Relaxed surfaces of La6BiSe7 (R3)

Miller indices refer to the conventional cell with roughly a = 13.0 Å, c = 7.9 Å. A slab's termination, or an adsorbate's site, needn't be the most stable one. Unless it was free, the lattice is the bulk crystal's, which may come from another functional.

A (02-21) slab (3 Bi, 18 La and 21 Se atoms), relaxed in r2SCAN with the first 17 atoms held:
42
Lattice="9.2175 0 0 0.0902 9.2171 0 0 0 29.4232" pbc="T T F"
Se 5.365 3.942 12.387
Se 8.604 5.285 12.428
La 2.333 4.627 12.817
Se 3.077 7.601 13.337
Se 1.67 1.653 13.355
La 4.649 1.122 13.994
La 0.123 8.066 14.091
Se 7.631 1.648 14.704
Se 6.332 7.625 14.694
La 7.061 4.663 15.152
Bi 3.976 3.937 15.616
Se 0.76 5.358 15.653
La 1.167 2.322 16.333
La 3.549 7.027 16.347
Se 3.995 0.721 17.037
Se 0.847 8.596 16.995
La 6.942 0.063 17.425
Se 3.842 1.155 7.961
La 6.449 0.112 8.504
Se 6.392 6.311 8.746
Se 7.459 2.889 8.825
La 4.614 3.731 9.407
La 9.214 5.457 9.523
Se 3.001 6.283 10.076
Se 1.649 3.056 10.215
La 2.503 0.136 10.511
Bi 8.766 8.472 10.759
Se 5.362 0.67 11.195
La 8.129 2.291 11.72
La 5.819 6.881 11.714
Se 7.619 3.02 17.895
Se 6.47 6.333 17.891
La 0.207 5.665 18.687
La 4.665 3.641 18.922
Se 3.18 6.354 19.343
La 2.405 0.091 19.493
Se 1.596 2.988 19.465
Se 5.263 0.91 20.298
La 5.877 7.168 20.645
La 8.007 2.152 20.68
Bi 8.889 8.246 20.699
Se 6.418 4.454 21.368

A (02-21) slab (3 Bi, 18 La and 21 Se atoms), relaxed in r2SCAN with the first 17 atoms held:
42
Lattice="9.2175 0 0 0.0902 9.2171 0 0 0 29.0765" pbc="T T F"
Se 5.365 3.942 11.998
Se 8.604 5.285 12.04
La 2.333 4.627 12.428
Se 3.077 7.601 12.948
Se 1.67 1.653 12.966
La 4.649 1.122 13.606
La 0.123 8.066 13.702
Se 7.631 1.648 14.316
Se 6.332 7.625 14.305
La 7.061 4.663 14.763
Bi 3.976 3.937 15.228
Se 0.76 5.358 15.264
La 1.167 2.322 15.945
La 3.549 7.027 15.958
Se 3.995 0.721 16.648
Se 0.847 8.596 16.606
La 6.942 0.063 17.037
La 6.501 0.09 8.202
Se 6.4 6.337 8.288
Se 7.466 2.897 8.364
La 4.709 3.841 9.122
La 9.2 5.405 9.132
Se 1.761 2.978 9.705
Se 2.969 6.325 9.669
La 2.444 0.098 10.358
Bi 8.718 8.459 10.373
Se 5.319 0.761 10.73
La 8.021 2.281 11.319
La 5.804 6.914 11.294
Se 7.572 3.015 17.539
Se 6.48 6.313 17.528
La 4.546 3.518 18.445
La 0.274 5.776 18.428
Se 1.643 2.926 18.863
Se 3.204 6.411 18.889
La 2.44 0.086 19.173
Se 5.294 0.646 19.862
Bi 8.81 8.641 20.102
La 6.146 6.807 20.44
La 7.766 2.504 20.495
Se 5.288 4.098 21.132
Se 8.635 5.188 21.078

A (21-31) slab (3 Bi, 18 La and 21 Se atoms), relaxed in r2SCAN with the first 18 atoms held:
42
Lattice="7.9565 0 0 -0.1045 13.0988 0 0 0 26.8881" pbc="T T F"
Se 4.361 0.004 11.352
Se 0.353 6.589 11.351
Se 6.989 2.342 11.577
Se 2.975 4.27 11.555
Se 5.369 9.844 12.111
Se 1.383 9.843 12.153
La 3.181 7.428 12.57
La 7.169 12.307 12.664
Se 1.704 0.999 13.445
Bi 5.654 5.577 13.42
La 4.588 2.436 13.525
La 0.666 4.098 13.531
La 3.217 11.489 13.941
La 7.25 8.293 14
Se 5.693 0.082 15.108
Se 1.639 6.595 15.108
Se 4.268 8.934 15.333
Se 0.253 10.862 15.311
Se 1.412 8.414 8.028
Se 3.966 3.202 8.404
Se 0.042 3.525 8.46
La 6.055 1.238 9.029
La 2.068 5.686 8.959
Bi 0.283 12.125 9.298
Se 4.547 7.474 9.599
La 3.093 10.225 9.791
La 7.237 8.993 9.877
La 1.92 1.756 10.238
La 5.853 4.888 10.239
Se 6.905 3.19 15.777
Se 2.753 3.268 16.206
La 0.76 0.707 16.331
La 4.509 5.906 16.632
La 1.865 9.036 17.154
La 5.866 10.804 17.209
Se 6.978 7.853 17.255
La 0.416 5.193 17.632
La 5.034 1.812 17.718
Bi 2.998 12.083 17.704
Se 2.633 6.753 18.749
Se 6.995 13.093 18.656
Se 5.83 4.419 18.887

A (10-10) slab (3 Bi, 18 La and 21 Se atoms), relaxed in r2SCAN with the first 18 atoms held:
42
Lattice="8.0604 0 0 0 12.9716 0 0 0 26.6558" pbc="T T F"
Se 0.413 5.512 11.328
Se 4.421 7.448 11.347
Se 5.786 3.272 11.565
Se 1.734 9.721 11.565
La 3.399 4.831 12.618
La 7.347 8.132 12.637
La 4.66 0.828 13.179
Se 1.734 2.288 13.232
La 0.712 12.131 13.196
Se 5.786 10.673 13.251
La 7.347 4.011 14.072
La 3.399 8.982 14.074
Bi 1.446 6.486 14.544
Se 5.551 6.486 14.544
Se 7.108 0.962 15.091
Se 3.1 11.998 15.072
Se 4.421 3.235 15.31
Se 0.413 9.758 15.309
Se 7.115 3.436 7.981
Se 3.155 9.5 7.955
La 4.83 1.966 9.095
La 0.933 11.024 9.063
Se 3.185 4.443 9.283
Se 7.226 8.56 9.297
La 6.058 5.674 9.542
La 2.012 7.303 9.556
La 0.743 2.63 10.307
La 4.703 10.376 10.334
Se 2.869 0.034 10.428
Bi 6.866 12.906 10.499
La 1.962 1.511 16.428
La 6.02 11.451 16.42
Se 0.565 4.073 17.015
Se 4.559 8.866 16.973
La 7.219 6.998 17.055
La 3.191 5.98 17.2
La 6.15 2.417 17.751
La 2.065 10.565 17.774
Se 0.101 12.752 18.147
Bi 4.094 0.144 18.526
Se 5.503 5.175 18.68
Se 1.381 7.813 18.705

A (01-12) slab (3 Bi, 18 La and 21 Se atoms), relaxed in r2SCAN with the first 18 atoms held:
42
Lattice="7.9565 0 0 0 12.9716 0 0 0 26.8755" pbc="T T F"
Se 1.704 10.684 11.442
Se 5.693 8.784 11.469
Bi 3.036 6.486 11.613
Se 6.989 0 11.684
La 4.588 11.326 12.73
La 0.563 8.141 12.801
La 5.939 2.474 13.214
Se 2.975 0.974 13.348
La 1.934 3.99 13.293
Se 6.978 5.523 13.334
La 0.666 12.143 14.177
La 4.633 7.327 14.261
Se 2.752 9.736 14.672
Se 6.723 9.699 14.693
Se 4.321 4.198 15.235
Se 0.353 2.299 15.262
Bi 5.654 0 15.407
Se 1.65 6.486 15.477
Bi 0.61 12.747 7.699
Se 4.369 6.65 8
La 2.134 5.059 9.021
La 6.209 1.305 9.158
Se 0.442 7.593 9.267
La 3.228 8.969 9.469
Se 4.476 11.826 9.453
La 7.271 10.526 9.582
La 2.059 0.665 10.42
Se 4.121 3.14 10.413
La 6.005 5.821 10.36
Se 0.135 3.305 10.609
La 7.194 4.746 16.523
La 3.172 1.775 16.573
Se 1.817 12.134 17.148
Se 5.821 7.334 17.173
La 0.465 9.263 17.187
La 4.448 10.248 17.201
La 3.336 5.641 17.869
La 7.34 0.879 17.98
Se 5.341 3.105 18.375
Se 1.35 3.494 18.388
Se 2.66 8.369 18.795
Se 6.662 11.077 18.844
